Relaxed structures: P63/mmc Ta2AlC(0001) on Fm-3m Cu(100)

12 cells of Ta2AlC(0001) on 15 of Cu(100), with [01-10] along [03-5]; the film is strained by +0.8% and −3.0% in the plane and +1.2% along its normal. The learned potential PET-MAD placed the film on the substrate, for up to three pairs of terminations. DFT then relaxed up to 6 Å on each side of the interface, with the rest of the substrate held and the rest of the film rigid, and the same atoms of each slab alone.

The interface (24 Al, 24 C, 105 Cu and 48 Ta atoms), relaxed in r2SCAN+rVV10:
201
Lattice="2.5239 10.0957 0 -10.0957 -2.5239 0 0 0 38.4" pbc="T T F"
Cu -7.572 -0.001 6.888
Cu -5.048 -0.001 6.888
Cu -2.524 -0.001 6.888
Cu -7.572 2.523 6.888
Cu -5.048 2.523 6.888
Cu -2.524 2.523 6.888
Cu 0 2.523 6.888
Cu -7.572 5.047 6.888
Cu -5.048 5.047 6.888
Cu -2.524 5.047 6.888
Cu 0 5.047 6.888
Cu -5.048 7.57 6.888
Cu -2.524 7.57 6.888
Cu 0 7.571 6.888
Cu 2.524 10.094 6.888
Cu -8.834 -1.263 8.606
Cu -6.311 -1.263 8.606
Cu -8.834 1.261 8.606
Cu -6.31 1.261 8.606
Cu -3.787 1.261 8.606
Cu -1.263 1.261 8.606
Cu -6.311 3.784 8.606
Cu -3.787 3.784 8.606
Cu -1.263 3.784 8.606
Cu -6.311 6.308 8.606
Cu -3.787 6.308 8.606
Cu -1.263 6.308 8.606
Cu 1.261 6.308 8.606
Cu -1.263 8.832 8.606
Cu 1.261 8.832 8.606
Cu -7.571 0.001 10.384
Cu -5.047 0.001 10.384
Cu -2.523 0.001 10.384
Cu 0.001 0.001 10.384
Cu -7.571 2.525 10.384
Cu -5.047 2.525 10.384
Cu -2.523 2.525 10.384
Cu 0.001 2.525 10.384
Cu -7.571 5.049 10.384
Cu -5.047 5.049 10.384
Cu -2.523 5.049 10.384
Cu 0.001 5.049 10.384
Cu -5.047 7.573 10.384
Cu -2.523 7.573 10.384
Cu 0.001 7.573 10.384
Cu -8.834 -1.262 12.138
Cu -6.31 -1.262 12.138
Cu -8.834 1.262 12.138
Cu -6.31 1.262 12.138
Cu -3.786 1.262 12.138
Cu -1.262 1.262 12.138
Cu -6.31 3.786 12.138
Cu -3.786 3.786 12.138
Cu -1.262 3.786 12.138
Cu -6.31 6.31 12.138
Cu -3.786 6.31 12.138
Cu -1.262 6.31 12.138
Cu 1.262 6.31 12.138
Cu -1.262 8.834 12.138
Cu 1.262 8.834 12.138
Cu -10.082 -2.508 13.92
Cu -7.556 -0.016 13.947
Cu -5.071 -0.026 13.898
Cu -2.518 -0.001 13.904
Cu -7.561 2.535 13.896
Cu -5.045 2.518 13.891
Cu -2.5 2.549 13.903
Cu 0.046 2.566 13.933
Cu -5.066 5.027 13.899
Cu -7.594 5.063 13.911
Cu -0.005 5.077 13.946
Cu -2.567 7.524 13.934
Cu -5.078 7.57 13.947
Cu -0.018 7.558 13.916
Cu -2.516 5.03 13.952
Cu -3.799 1.268 15.603
Cu -1.213 1.331 15.603
Cu -1.319 8.793 15.598
Cu -6.234 1.233 15.712
Cu -8.718 1.372 15.686
Cu -3.771 3.697 15.722
Cu -6.309 3.763 15.659
Cu -3.914 6.183 15.687
Cu -6.407 6.288 15.72
Cu 1.262 6.394 15.719
Cu 1.228 8.863 15.709
Cu -6.344 -1.348 15.771
Cu -8.813 -1.213 15.804
Cu -1.176 3.831 15.777
Cu -1.326 6.302 15.803
Cu -2.602 0.108 17.229
Cu -7.401 2.637 17.53
Cu -5.196 4.826 17.535
Cu -2.899 7.227 17.547
Cu -4.899 -0.431 17.602
Cu -7.314 0.125 17.581
Cu -0.211 0.327 17.594
Cu -4.874 2.302 17.58
Cu -2.097 2.413 17.599
Cu 0.358 2.877 17.561
Cu -2.678 4.815 17.572
Cu -7.716 5.155 17.591
Cu 0.184 5.335 17.603
Cu -5.343 7.336 17.604
Cu -0.344 7.805 17.605
Ta -7.548 -1.324 19.746
Ta -2.517 -0.067 19.736
Ta -8.427 1.58 19.749
Ta -6.29 3.713 19.741
Ta -1.25 4.962 19.747
Ta -4.156 5.854 19.748
Ta -5.497 0.816 19.778
Ta -0.455 1.991 19.796
Ta -3.394 2.917 19.771
Ta -7.093 6.634 19.755
Ta 0.886 7.036 19.757
Ta -2.044 7.972 19.798
C -9.248 -1.743 20.996
C -4.213 -0.439 21.023
C -7.162 0.368 21.03
C -2.142 1.632 21.019
C -5.06 2.482 21.045
C -7.986 3.287 21.006
C -0.022 3.712 21.009
C -2.947 4.583 21.025
C -5.865 5.41 21.002
C -0.836 6.668 20.993
C -3.769 7.541 21.008
C 1.266 8.776 20.964
Ta -5.901 -0.878 22.29
Ta -8.855 -0.052 22.283
Ta -0.856 0.362 22.278
Ta -3.8 1.221 22.292
Ta -6.758 2.067 22.291
Ta -1.703 3.322 22.288
Ta -4.646 4.18 22.288
Ta -7.585 5.007 22.273
Ta 0.402 5.42 22.279
Ta -2.527 6.276 22.283
Ta -5.475 7.115 22.279
Ta -0.418 8.371 22.279
Al -7.607 -1.282 24.529
Al -2.559 -0.02 24.529
Al -5.504 0.821 24.529
Al -8.448 1.662 24.529
Al -0.456 2.083 24.529
Al -3.4 2.924 24.529
Al -6.345 3.765 24.529
Al -1.297 5.027 24.529
Al -4.242 5.869 24.529
Al -7.186 6.71 24.529
Al 0.806 7.131 24.529
Al -2.138 7.972 24.529
Ta -5.911 -0.876 26.773
Ta -8.856 -0.034 26.773
Ta -0.863 0.386 26.773
Ta -3.808 1.228 26.773
Ta -6.753 2.069 26.773
Ta -1.705 3.331 26.773
Ta -4.649 4.172 26.773
Ta -7.594 5.014 26.773
Ta 0.399 5.434 26.773
Ta -2.546 6.276 26.773
Ta -5.491 7.117 26.773
Ta -0.443 8.379 26.773
C -9.267 -1.724 28.056
C -4.22 -0.462 28.056
C -7.164 0.379 28.056
C -2.116 1.641 28.056
C -5.061 2.482 28.056
C -8.005 3.324 28.056
C -0.013 3.744 28.056
C -2.958 4.585 28.056
C -5.902 5.427 28.056
C -0.854 6.689 28.056
C -3.799 7.53 28.056
C 1.249 8.792 28.056
Ta -7.578 -1.312 29.323
Ta -2.53 -0.05 29.323
Ta -5.475 0.791 29.323
Ta -8.42 1.632 29.323
Ta -0.427 2.053 29.323
Ta -3.372 2.894 29.323
Ta -6.316 3.736 29.323
Ta -1.268 4.998 29.323
Ta -4.213 5.839 29.323
Ta -7.158 6.68 29.323
Ta 0.835 7.101 29.323
Ta -2.11 7.942 29.323
Al -5.89 -0.897 31.56
Al -8.834 -0.056 31.56
Al -0.842 0.365 31.56
Al -3.786 1.206 31.56
Al -6.731 2.047 31.56
Al -1.683 3.309 31.56
Al -4.628 4.151 31.56
Al -7.572 4.992 31.56
Al 0.42 5.412 31.56
Al -2.524 6.254 31.56
Al -5.469 7.095 31.56
Al -0.421 8.357 31.56

The strained slab of P63/mmc Ta2AlC(0001) alone (24 Al, 24 C and 48 Ta atoms), relaxed in r2SCAN+rVV10:
96
Lattice="2.5239 10.0957 0 -10.0957 -2.5239 0 0 0 25.6" pbc="T T F"
Ta -7.57 -1.345 6.939
Ta -2.523 -0.084 6.939
Ta -5.467 0.758 6.939
Ta -8.412 1.599 6.939
Ta -0.419 2.02 6.939
Ta -3.364 2.861 6.939
Ta -6.308 3.702 6.939
Ta -1.261 4.964 6.939
Ta -4.205 5.806 6.939
Ta -7.15 6.647 6.939
Ta 0.843 7.067 6.939
Ta -2.102 7.909 6.939
C -9.271 -1.749 8.156
C -4.223 -0.487 8.156
C -7.167 0.355 8.156
C -2.119 1.617 8.156
C -5.064 2.458 8.156
C -8.009 3.299 8.156
C -0.016 3.72 8.156
C -2.961 4.561 8.156
C -5.905 5.402 8.156
C -0.857 6.664 8.156
C -3.802 7.506 8.156
C 1.246 8.768 8.156
Ta -5.919 -0.894 9.432
Ta -8.863 -0.053 9.432
Ta -0.871 0.368 9.432
Ta -3.815 1.209 9.432
Ta -6.76 2.05 9.432
Ta -1.712 3.312 9.432
Ta -4.657 4.154 9.432
Ta -7.601 4.995 9.432
Ta 0.391 5.416 9.432
Ta -2.553 6.257 9.432
Ta -5.498 7.098 9.432
Ta -0.45 8.36 9.432
Al -7.618 -1.299 11.688
Al -2.57 -0.037 11.688
Al -5.515 0.805 11.688
Al -8.459 1.646 11.688
Al -0.467 2.067 11.688
Al -3.412 2.908 11.688
Al -6.356 3.749 11.688
Al -1.308 5.011 11.688
Al -4.253 5.853 11.688
Al -7.197 6.694 11.688
Al 0.795 7.115 11.688
Al -2.15 7.956 11.688
Ta -5.922 -0.892 13.931
Ta -8.867 -0.051 13.931
Ta -0.875 0.37 13.931
Ta -3.819 1.211 13.931
Ta -6.764 2.053 13.931
Ta -1.716 3.315 13.931
Ta -4.66 4.156 13.931
Ta -7.605 4.997 13.931
Ta 0.387 5.418 13.931
Ta -2.557 6.259 13.931
Ta -5.502 7.101 13.931
Ta -0.454 8.363 13.931
C -9.279 -1.74 15.215
C -4.231 -0.479 15.215
C -7.175 0.363 15.215
C -2.127 1.625 15.215
C -5.072 2.466 15.215
C -8.017 3.307 15.215
C -0.024 3.728 15.215
C -2.969 4.569 15.215
C -5.913 5.411 15.215
C -0.865 6.673 15.215
C -3.81 7.514 15.215
C 1.238 8.776 15.215
Ta -7.589 -1.328 16.481
Ta -2.542 -0.066 16.481
Ta -5.486 0.775 16.481
Ta -8.431 1.616 16.481
Ta -0.438 2.037 16.481
Ta -3.383 2.878 16.481
Ta -6.327 3.719 16.481
Ta -1.28 4.981 16.481
Ta -4.224 5.823 16.481
Ta -7.169 6.664 16.481
Ta 0.824 7.085 16.481
Ta -2.121 7.926 16.481
Al -5.901 -0.913 18.719
Al -8.845 -0.072 18.719
Al -0.853 0.349 18.719
Al -3.797 1.19 18.719
Al -6.742 2.031 18.719
Al -1.694 3.293 18.719
Al -4.639 4.134 18.719
Al -7.583 4.976 18.719
Al 0.409 5.396 18.719
Al -2.535 6.238 18.719
Al -5.48 7.079 18.719
Al -0.432 8.341 18.719

The interface (24 Al, 24 C, 105 Cu and 48 Ta atoms), relaxed in r2SCAN+rVV10:
201
Lattice="2.5239 10.0957 0 -10.0957 -2.5239 0 0 0 38.4" pbc="T T F"
Cu -7.572 -0.001 6.982
Cu -5.048 -0.001 6.982
Cu -2.524 -0.001 6.982
Cu -7.572 2.523 6.982
Cu -5.048 2.523 6.982
Cu -2.524 2.523 6.982
Cu 0 2.523 6.982
Cu -7.572 5.047 6.982
Cu -5.048 5.047 6.982
Cu -2.524 5.047 6.982
Cu 0 5.047 6.982
Cu -5.048 7.57 6.982
Cu -2.524 7.57 6.982
Cu 0 7.571 6.982
Cu 2.524 10.094 6.982
Cu -8.834 -1.263 8.7
Cu -6.311 -1.263 8.7
Cu -8.834 1.261 8.7
Cu -6.31 1.261 8.7
Cu -3.787 1.261 8.7
Cu -1.263 1.261 8.7
Cu -6.311 3.784 8.7
Cu -3.787 3.784 8.7
Cu -1.263 3.784 8.7
Cu -6.311 6.308 8.7
Cu -3.787 6.308 8.7
Cu -1.263 6.308 8.7
Cu 1.261 6.308 8.7
Cu -1.263 8.832 8.7
Cu 1.261 8.832 8.7
Cu -7.571 0.001 10.478
Cu -5.047 0.001 10.478
Cu -2.523 0.001 10.478
Cu 0.001 0.001 10.478
Cu -7.571 2.525 10.478
Cu -5.047 2.525 10.478
Cu -2.523 2.525 10.478
Cu 0.001 2.525 10.478
Cu -7.571 5.049 10.478
Cu -5.047 5.049 10.478
Cu -2.523 5.049 10.478
Cu 0.001 5.049 10.478
Cu -5.047 7.573 10.478
Cu -2.523 7.573 10.478
Cu 0.001 7.573 10.478
Cu -8.834 -1.262 12.232
Cu -6.31 -1.262 12.232
Cu -8.834 1.262 12.232
Cu -6.31 1.262 12.232
Cu -3.786 1.262 12.232
Cu -1.262 1.262 12.232
Cu -6.31 3.786 12.232
Cu -3.786 3.786 12.232
Cu -1.262 3.786 12.232
Cu -6.31 6.31 12.232
Cu -3.786 6.31 12.232
Cu -1.262 6.31 12.232
Cu 1.262 6.31 12.232
Cu -1.262 8.834 12.232
Cu 1.262 8.834 12.232
Cu -7.568 0.004 14.03
Cu -5.015 0.036 14.022
Cu -2.5 0.018 14.028
Cu -0.002 0.003 13.993
Cu -7.603 2.484 14.022
Cu -5.055 2.529 14.023
Cu -2.53 2.532 14.021
Cu -0.016 2.502 14.028
Cu -7.592 5.018 13.99
Cu -5.045 5.044 14.001
Cu -0.035 5.016 14.022
Cu -2.529 5.056 14.022
Cu -5.018 7.591 13.989
Cu -2.484 7.603 14.021
Cu -0.003 7.569 14.031
Cu -6.381 3.755 15.739
Cu -6.317 6.316 15.682
Cu -3.756 6.379 15.736
Cu -8.782 -1.329 15.806
Cu -6.23 -1.188 15.789
Cu -8.922 1.172 15.813
Cu -1.236 1.24 15.826
Cu -6.292 1.27 15.843
Cu -3.821 3.824 15.825
Cu 1.187 6.23 15.791
Cu -1.272 6.295 15.843
Cu 1.329 8.784 15.807
Cu -1.171 8.927 15.812
Cu -3.759 1.353 15.853
Cu -1.349 3.764 15.853
Cu -5.189 5.183 17.4
Cu -7.573 -0.077 17.61
Cu -7.76 2.358 17.56
Cu -7.573 4.809 17.587
Cu -7.379 7.383 17.648
Cu -4.81 7.564 17.584
Cu 0.071 7.581 17.608
Cu -2.362 7.766 17.556
Cu -2.332 0.014 17.652
Cu -4.887 0.196 17.698
Cu -0.006 2.338 17.652
Cu -2.574 2.582 17.732
Cu -5.234 2.763 17.704
Cu -0.193 4.895 17.698
Cu -2.766 5.242 17.707
Al -8.466 -1.977 19.637
Al -9.035 0.964 19.595
Al -1.204 1.215 19.601
Al -4.071 1.822 19.641
Al -1.811 4.084 19.64
Al -4.657 4.671 19.639
Al 1.993 8.479 19.639
Al -0.955 9.046 19.595
Al -6.278 -0.083 19.696
Al -6.993 3.107 19.692
Al 0.104 6.289 19.694
Al -3.093 7.006 19.693
Ta -6.215 6.23 21.849
Ta -9.607 -0.88 21.888
Ta -4.555 0.328 21.906
Ta -7.478 1.208 21.898
Ta -2.438 2.451 21.881
Ta -5.358 3.272 21.906
Ta -8.318 4.162 21.907
Ta -0.314 4.569 21.905
Ta -3.258 5.372 21.906
Ta -1.194 7.491 21.897
Ta -4.148 8.333 21.906
Ta 0.894 9.62 21.888
C -6.621 4.551 23.144
C -4.537 6.635 23.144
C -7.479 7.492 23.111
C -7.908 -0.491 23.151
C -2.861 0.766 23.159
C -5.792 1.596 23.172
C -8.728 2.458 23.165
C -0.752 2.875 23.159
C -3.682 3.696 23.174
C -1.582 5.806 23.172
C 0.505 7.921 23.151
C -2.444 8.741 23.164
Ta -6.215 -0.092 24.434
Ta -9.152 0.756 24.432
Ta -1.157 1.171 24.423
Ta -4.102 2.009 24.436
Ta -7.045 2.863 24.432
Ta -1.995 4.116 24.436
Ta -4.946 4.96 24.425
Ta -7.886 5.811 24.415
Ta 0.106 6.229 24.434
Ta -2.848 7.059 24.431
Ta -5.796 7.9 24.415
Ta -0.742 9.166 24.432
Al -9.551 -0.952 26.673
Al -4.503 0.31 26.673
Al -7.447 1.151 26.673
Al -2.4 2.413 26.673
Al -5.344 3.254 26.673
Al -8.289 4.096 26.673
Al -0.296 4.516 26.673
Al -3.241 5.358 26.673
Al -6.185 6.199 26.673
Al -1.137 7.461 26.673
Al -4.082 8.302 26.673
Al 0.966 9.564 26.673
Ta -6.2 -0.095 28.899
Ta -9.145 0.746 28.899
Ta -1.152 1.167 28.899
Ta -4.097 2.008 28.899
Ta -7.041 2.849 28.899
Ta -1.993 4.111 28.899
Ta -4.938 4.953 28.899
Ta -7.883 5.794 28.899
Ta 0.11 6.214 28.899
Ta -2.835 7.056 28.899
Ta -5.779 7.897 28.899
Ta -0.731 9.159 28.899
C -7.889 -0.509 30.186
C -2.841 0.753 30.186
C -5.786 1.594 30.186
C -8.73 2.436 30.186
C -0.738 2.856 30.186
C -3.683 3.698 30.186
C -6.627 4.539 30.186
C -1.579 5.801 30.186
C -4.524 6.642 30.186
C -7.468 7.484 30.186
C 0.524 7.904 30.186
C -2.42 8.746 30.186
Ta -9.575 -0.925 31.478
Ta -4.527 0.337 31.478
Ta -7.471 1.178 31.478
Ta -2.423 2.44 31.478
Ta -5.368 3.281 31.478
Ta -8.313 4.123 31.478
Ta -0.32 4.543 31.478
Ta -3.265 5.385 31.478
Ta -6.209 6.226 31.478
Ta -1.161 7.488 31.478
Ta -4.106 8.329 31.478
Ta 0.942 9.591 31.478

The strained slab of P63/mmc Ta2AlC(0001) alone (24 Al, 24 C and 48 Ta atoms), relaxed in r2SCAN+rVV10:
96
Lattice="2.5239 10.0957 0 -10.0957 -2.5239 0 0 0 25.6" pbc="T T F"
Al -6.234 -0.061 6.904
Al -9.18 0.781 6.904
Al -1.187 1.201 6.904
Al -4.131 2.042 6.904
Al -7.076 2.884 6.904
Al -2.028 4.146 6.904
Al -4.973 4.986 6.905
Al -7.918 5.828 6.905
Al 0.075 6.249 6.904
Al -2.87 7.091 6.904
Al -5.814 7.931 6.904
Al -0.766 9.193 6.904
Ta -9.586 -0.917 9.14
Ta -4.539 0.345 9.141
Ta -7.483 1.186 9.14
Ta -2.435 2.448 9.141
Ta -5.38 3.29 9.141
Ta -8.325 4.131 9.141
Ta -0.332 4.552 9.141
Ta -3.276 5.393 9.14
Ta -6.221 6.234 9.14
Ta -1.173 7.496 9.141
Ta -4.118 8.338 9.141
Ta 0.93 9.6 9.141
C -7.897 -0.503 10.411
C -2.849 0.759 10.411
C -5.793 1.6 10.411
C -8.738 2.441 10.411
C -0.746 2.862 10.411
C -3.69 3.703 10.411
C -6.635 4.545 10.411
C -1.587 5.806 10.411
C -4.531 6.648 10.411
C -7.476 7.489 10.411
C 0.516 7.91 10.411
C -2.428 8.751 10.411
Ta -6.211 -0.086 11.685
Ta -9.156 0.755 11.685
Ta -1.163 1.176 11.685
Ta -4.108 2.017 11.685
Ta -7.052 2.859 11.685
Ta -2.004 4.121 11.685
Ta -4.949 4.962 11.685
Ta -7.894 5.803 11.685
Ta 0.099 6.224 11.685
Ta -2.846 7.065 11.685
Ta -5.79 7.907 11.685
Ta -0.743 9.169 11.685
Al -9.554 -0.951 13.916
Al -4.507 0.311 13.916
Al -7.451 1.152 13.916
Al -2.403 2.414 13.916
Al -5.348 3.256 13.916
Al -8.293 4.097 13.916
Al -0.3 4.518 13.916
Al -3.245 5.359 13.916
Al -6.189 6.2 13.916
Al -1.141 7.462 13.916
Al -4.086 8.304 13.916
Al 0.962 9.566 13.916
Ta -6.204 -0.094 16.142
Ta -9.148 0.747 16.142
Ta -1.156 1.168 16.142
Ta -4.1 2.009 16.142
Ta -7.045 2.851 16.142
Ta -1.997 4.113 16.142
Ta -4.942 4.954 16.142
Ta -7.886 5.795 16.142
Ta 0.106 6.216 16.142
Ta -2.838 7.057 16.142
Ta -5.783 7.898 16.142
Ta -0.735 9.16 16.142
C -7.893 -0.507 17.429
C -2.845 0.754 17.429
C -5.79 1.596 17.429
C -8.734 2.437 17.429
C -0.742 2.858 17.429
C -3.686 3.699 17.429
C -6.631 4.54 17.429
C -1.583 5.802 17.429
C -4.528 6.644 17.429
C -7.472 7.485 17.429
C 0.52 7.906 17.429
C -2.424 8.747 17.429
Ta -9.578 -0.924 18.721
Ta -4.531 0.338 18.721
Ta -7.475 1.179 18.721
Ta -2.427 2.441 18.721
Ta -5.372 3.283 18.721
Ta -8.316 4.124 18.721
Ta -0.324 4.545 18.721
Ta -3.269 5.386 18.721
Ta -6.213 6.227 18.721
Ta -1.165 7.489 18.721
Ta -4.11 8.331 18.721
Ta 0.938 9.592 18.721
